Relaxed structures: I4/mcm Zr2Si(001) on Fm-3m CaO(100)

1 cell of Zr2Si(001) on 4 of CaO(100), with [010] along [011]; the film is strained by +2.4% and +2.4% in the plane and −1.3% along its normal. The learned potential PET-MAD placed the film on the substrate, for up to three pairs of terminations. DFT then relaxed up to 6 Å on each side of the interface, with the rest of the substrate held and the rest of the film rigid, and the same atoms of each slab alone.

The interface (32 Ca, 32 O, 10 Si and 20 Zr atoms), relaxed in r2SCAN+rVV10:
94
Lattice="6.7783 0 0 0 6.7783 0 0 0 44.8" pbc="T T F"
Ca 1.696 1.692 7.13
Ca 5.085 1.692 7.13
Ca 1.696 5.081 7.13
Ca 5.085 5.081 7.13
O -0.001 3.386 7.161
O 3.389 3.386 7.161
O -0.001 6.775 7.161
O 3.389 6.775 7.161
O 1.694 1.694 9.506
O 5.083 1.694 9.506
Ca 0.001 3.388 9.496
Ca 3.39 3.388 9.496
O 1.694 5.084 9.506
O 5.083 5.084 9.506
Ca 0.001 6.777 9.496
Ca 3.39 6.777 9.496
O 0 0 11.888
O 3.389 0 11.888
Ca 1.695 1.695 11.888
Ca 5.084 1.695 11.888
O 0 3.389 11.888
O 3.389 3.389 11.888
Ca 1.695 5.084 11.888
Ca 5.084 5.084 11.888
Ca 0 0 14.284
Ca 3.389 0 14.284
O 1.695 1.695 14.284
O 5.084 1.695 14.284
Ca 0 3.389 14.284
Ca 3.389 3.389 14.284
O 1.695 5.084 14.284
O 5.084 5.084 14.284
O 0 0 16.681
O 3.389 0 16.681
Ca 1.695 1.695 16.681
Ca 5.084 1.695 16.681
O 0 3.389 16.681
O 3.389 3.389 16.681
Ca 1.695 5.084 16.681
Ca 5.084 5.084 16.681
Ca 0 0 19.077
Ca 3.389 0 19.077
O 1.695 1.695 19.077
O 5.084 1.695 19.077
Ca 0 3.389 19.077
Ca 3.389 3.389 19.077
O 1.695 5.084 19.077
O 5.084 5.084 19.077
O 0.001 0 21.423
O 3.39 0 21.487
Ca 1.693 1.693 21.468
Ca 5.078 1.701 21.451
O 0.001 3.389 21.487
O 3.39 3.389 21.463
Ca 1.702 5.077 21.451
Ca 5.086 5.085 21.468
Ca 0.002 0 23.749
Ca 3.39 3.388 23.817
Ca 3.39 0 23.869
O 1.64 1.639 23.853
O 5.002 1.777 23.918
Ca 0.001 3.389 23.869
O 1.779 5 23.918
O 5.141 5.139 23.854
Zr 4.849 1.931 26.159
Zr 1.934 4.847 26.159
Zr 1.172 1.169 26.361
Zr 5.61 5.608 26.36
Si 3.392 0 27.515
Si 0.002 3.389 27.514
Zr 5.713 1.069 28.886
Zr 2.346 2.344 28.853
Zr 4.438 4.435 28.855
Zr 1.071 5.71 28.886
Si 3.392 0 30.177
Si 0.003 3.389 30.182
Zr 1.081 1.068 31.466
Zr 4.457 2.313 31.462
Zr 2.324 4.468 31.465
Zr 5.704 5.71 31.465
Si 3.393 0 32.772
Si 0.003 3.389 32.765
Zr 5.717 1.065 34.085
Zr 2.328 2.326 34.086
Zr 4.457 4.453 34.089
Zr 1.065 5.717 34.086
Si 3.391 0.002 35.336
Si 0.003 3.389 35.335
Zr 1.137 1.134 36.678
Zr 4.521 2.259 36.677
Zr 2.257 4.524 36.677
Zr 5.648 5.644 36.675
Si 3.392 0.003 37.754
Si 0.001 3.391 37.754

The strained slab of I4/mcm Zr2Si(001) alone (10 Si and 20 Zr atoms), relaxed in r2SCAN+rVV10:
30
Lattice="6.7783 0 0 0 6.7783 0 0 0 25.6" pbc="T T F"
Zr 1.075 1.063 7.102
Zr 4.465 2.32 7.102
Zr 2.333 4.451 7.102
Zr 5.723 5.71 7.102
Si 0.01 3.385 8.223
Si 3.399 6.775 8.224
Zr 5.707 1.079 9.553
Zr 2.316 2.304 9.552
Zr 4.481 4.468 9.552
Zr 1.092 5.693 9.552
Si 0.01 3.385 10.903
Si 3.399 6.775 10.897
Zr 1.088 1.064 12.205
Zr 4.464 2.309 12.201
Zr 2.331 4.464 12.204
Zr 5.711 5.706 12.204
Si 0.009 3.385 13.504
Si 3.4 6.774 13.511
Zr 5.724 1.06 14.824
Zr 2.335 2.322 14.825
Zr 4.463 4.449 14.828
Zr 1.072 5.713 14.825
Si 0.009 3.385 16.074
Si 3.397 6.776 16.075
Zr 1.144 1.13 17.417
Zr 4.528 2.255 17.416
Zr 2.264 4.52 17.416
Zr 5.654 5.64 17.414
Si 0.008 3.387 18.493
Si 3.399 6.777 18.493

The interface (32 Ca, 32 O, 10 Si and 20 Zr atoms), relaxed in r2SCAN+rVV10:
94
Lattice="6.7783 0 0 0 6.7783 0 0 0 44.8" pbc="T T F"
Ca 1.696 1.692 7.251
Ca 5.085 1.692 7.251
O -0.001 3.386 7.282
O 3.389 3.386 7.282
Ca 1.696 5.081 7.251
Ca 5.085 5.081 7.251
O -0.001 6.775 7.282
O 3.389 6.775 7.282
O 1.694 1.694 9.627
O 5.083 1.694 9.627
Ca 0.001 3.388 9.617
Ca 3.39 3.388 9.617
O 1.694 5.084 9.627
O 5.083 5.084 9.627
Ca 0.001 6.777 9.617
Ca 3.39 6.777 9.617
O 0 0 12.009
O 3.389 0 12.009
Ca 1.695 1.695 12.009
Ca 5.084 1.695 12.009
O 0 3.389 12.009
O 3.389 3.389 12.009
Ca 1.695 5.084 12.009
Ca 5.084 5.084 12.009
Ca 0 0 14.405
Ca 3.389 0 14.405
O 1.695 1.695 14.405
O 5.084 1.695 14.405
Ca 0 3.389 14.405
Ca 3.389 3.389 14.405
O 1.695 5.084 14.405
O 5.084 5.084 14.405
O 0 0 16.802
O 3.389 0 16.802
Ca 1.695 1.695 16.802
Ca 5.084 1.695 16.802
O 0 3.389 16.802
O 3.389 3.389 16.802
Ca 1.695 5.084 16.802
Ca 5.084 5.084 16.802
Ca 0 0 19.198
Ca 3.389 0 19.198
O 1.695 1.695 19.198
O 5.084 1.695 19.198
Ca 0 3.389 19.198
Ca 3.389 3.389 19.198
O 1.695 5.084 19.198
O 5.084 5.084 19.198
O 0.005 0.005 21.593
Ca 1.696 1.695 21.586
Ca 5.085 1.695 21.577
O 3.386 3.386 21.593
O 6.776 3.394 21.593
Ca 1.696 5.084 21.577
Ca 5.085 5.084 21.586
O 3.394 6.775 21.593
O 1.697 1.696 23.846
O 5.087 5.085 23.846
Ca 0.054 0.052 24.006
O 5.087 1.696 24.022
Ca 3.34 3.338 24.007
Ca 6.729 3.442 24.006
O 1.698 5.085 24.022
Ca 3.443 6.728 24.006
Si 5.088 1.696 25.926
Si 1.699 5.085 25.926
Zr 2.809 0.587 27.301
Zr 0.593 2.802 27.3
Zr 3.981 3.976 27.3
Zr 6.197 6.193 27.301
Si 5.09 1.696 28.589
Si 1.701 5.084 28.588
Zr 0.634 0.629 29.847
Zr 2.767 2.761 29.847
Zr 6.156 4.018 29.847
Zr 4.024 6.151 29.847
Si 5.091 1.696 31.174
Si 1.701 5.084 31.167
Zr 2.766 0.619 32.472
Zr 0.633 2.774 32.475
Zr 4.013 4.016 32.475
Zr 6.169 6.153 32.476
Si 5.091 1.695 33.794
Si 1.703 5.084 33.799
Zr 0.616 0.61 35.126
Zr 2.787 2.782 35.127
Zr 6.176 4 35.126
Zr 4.003 6.173 35.123
Si 5.09 1.696 36.402
Si 1.7 5.087 36.404
Zr 2.76 0.634 37.564
Zr 0.633 2.763 37.564
Zr 4.029 4.029 37.565
Zr 6.151 6.144 37.565

The strained slab of I4/mcm Zr2Si(001) alone (10 Si and 20 Zr atoms), relaxed in r2SCAN+rVV10:
30
Lattice="6.7783 0 0 0 6.7783 0 0 0 25.6" pbc="T T F"
Si 5.093 1.694 7.096
Si 1.704 5.083 7.096
Zr 2.836 0.563 8.188
Zr 0.573 2.825 8.188
Zr 3.961 3.951 8.187
Zr 6.225 6.215 8.187
Si 5.093 1.694 9.505
Si 1.704 5.083 9.505
Zr 0.639 0.629 10.773
Zr 2.769 2.759 10.773
Zr 6.158 4.018 10.773
Zr 4.029 6.149 10.773
Si 5.094 1.694 12.096
Si 1.704 5.082 12.088
Zr 2.769 0.618 13.394
Zr 0.636 2.772 13.397
Zr 4.016 4.015 13.397
Zr 6.172 6.151 13.398
Si 5.094 1.693 14.716
Si 1.706 5.083 14.72
Zr 0.619 0.608 16.047
Zr 2.791 2.78 16.049
Zr 6.179 3.999 16.047
Zr 4.007 6.171 16.045
Si 5.094 1.695 17.324
Si 1.704 5.085 17.325
Zr 2.764 0.632 18.486
Zr 0.637 2.761 18.486
Zr 4.032 4.027 18.486
Zr 6.154 6.143 18.487

The interface (32 Ca, 32 O, 10 Si and 20 Zr atoms), relaxed in r2SCAN+rVV10:
94
Lattice="6.7783 0 0 0 6.7783 0 0 0 44.8" pbc="T T F"
Ca 1.696 1.692 6.609
Ca 5.085 1.692 6.609
O -0.001 3.386 6.639
O 3.389 3.386 6.639
Ca 1.696 5.081 6.609
Ca 5.085 5.081 6.609
O -0.001 6.775 6.639
O 3.389 6.775 6.639
O 1.694 1.694 8.984
O 5.083 1.694 8.984
Ca 0.001 3.388 8.975
Ca 3.39 3.388 8.975
O 1.694 5.084 8.984
O 5.083 5.084 8.984
Ca 0.001 6.777 8.975
Ca 3.39 6.777 8.975
O 0 0 11.366
O 3.389 0 11.366
Ca 1.695 1.695 11.366
Ca 5.084 1.695 11.366
O 0 3.389 11.366
O 3.389 3.389 11.366
Ca 1.695 5.084 11.366
Ca 5.084 5.084 11.366
Ca 0 0 13.763
Ca 3.389 0 13.763
O 1.695 1.695 13.763
O 5.084 1.695 13.763
Ca 0 3.389 13.763
Ca 3.389 3.389 13.763
O 1.695 5.084 13.763
O 5.084 5.084 13.763
O 0 0 16.159
O 3.389 0 16.159
Ca 1.695 1.695 16.159
Ca 5.084 1.695 16.159
O 0 3.389 16.159
O 3.389 3.389 16.159
Ca 1.695 5.084 16.159
Ca 5.084 5.084 16.159
Ca 0 0 18.556
Ca 3.389 0 18.556
O 1.695 1.695 18.556
O 5.084 1.695 18.556
Ca 0 3.389 18.556
Ca 3.389 3.389 18.556
O 1.695 5.084 18.556
O 5.084 5.084 18.556
Ca 1.695 1.695 20.919
Ca 5.084 1.695 20.942
Ca 1.695 5.084 20.942
Ca 5.084 5.084 20.941
O 3.401 3.407 20.954
O 6.761 3.401 20.954
O 3.407 6.768 20.954
O 6.768 6.761 20.954
O 1.695 1.695 23.212
O 5.085 1.696 23.226
O 1.696 5.085 23.226
Ca 0.079 0.011 23.342
Ca 3.379 0.079 23.342
Ca 0.012 3.312 23.342
Ca 3.312 3.379 23.342
O 5.085 5.085 23.476
Si 5.086 5.085 25.293
Zr 6.12 0.561 26.82
Zr 4.054 2.831 26.82
Zr 0.563 4.053 26.82
Zr 2.832 6.118 26.82
Si 1.698 1.696 27.926
Si 5.087 5.085 28.081
Zr 4.006 0.624 29.312
Zr 6.167 2.768 29.313
Zr 2.769 4.005 29.312
Zr 0.626 6.165 29.312
Si 1.698 1.696 30.648
Si 5.087 5.085 30.636
Zr 6.152 0.62 31.948
Zr 4.019 2.775 31.951
Zr 0.621 4.017 31.951
Zr 2.776 6.153 31.952
Si 5.088 5.085 33.228
Si 1.698 1.696 33.28
Zr 4.012 0.63 34.584
Zr 6.164 2.764 34.588
Zr 2.764 4.011 34.584
Zr 0.631 6.161 34.583
Si 5.085 5.088 35.81
Si 1.698 1.697 35.916
Zr 6.152 0.564 37.086
Zr 4.016 2.832 37.09
Zr 0.56 4.018 37.088
Zr 2.83 6.155 37.087
Si 5.084 5.09 38.252

The strained slab of I4/mcm Zr2Si(001) alone (10 Si and 20 Zr atoms), relaxed in r2SCAN+rVV10:
30
Lattice="6.7783 0 0 0 6.7783 0 0 0 25.92" pbc="T T F"
Si 5.088 5.086 6.652
Zr 6.162 0.574 7.819
Zr 4.013 2.819 7.819
Zr 0.576 4.01 7.818
Zr 2.822 6.16 7.819
Si 1.699 1.696 8.962
Si 5.088 5.085 9.071
Zr 4.013 0.623 10.319
Zr 6.163 2.769 10.319
Zr 2.771 4.01 10.319
Zr 0.626 6.16 10.319
Si 1.699 1.696 11.662
Si 5.088 5.085 11.669
Zr 6.153 0.619 12.956
Zr 4.021 2.774 12.959
Zr 0.622 4.016 12.959
Zr 2.778 6.153 12.961
Si 5.089 5.085 14.237
Si 1.699 1.695 14.289
Zr 4.014 0.63 15.592
Zr 6.165 2.763 15.596
Zr 2.765 4.011 15.593
Zr 0.632 6.16 15.592
Si 5.087 5.087 16.818
Si 1.699 1.697 16.924
Zr 6.154 0.563 18.094
Zr 4.017 2.832 18.098
Zr 0.561 4.017 18.096
Zr 2.832 6.155 18.095
Si 5.085 5.09 19.26
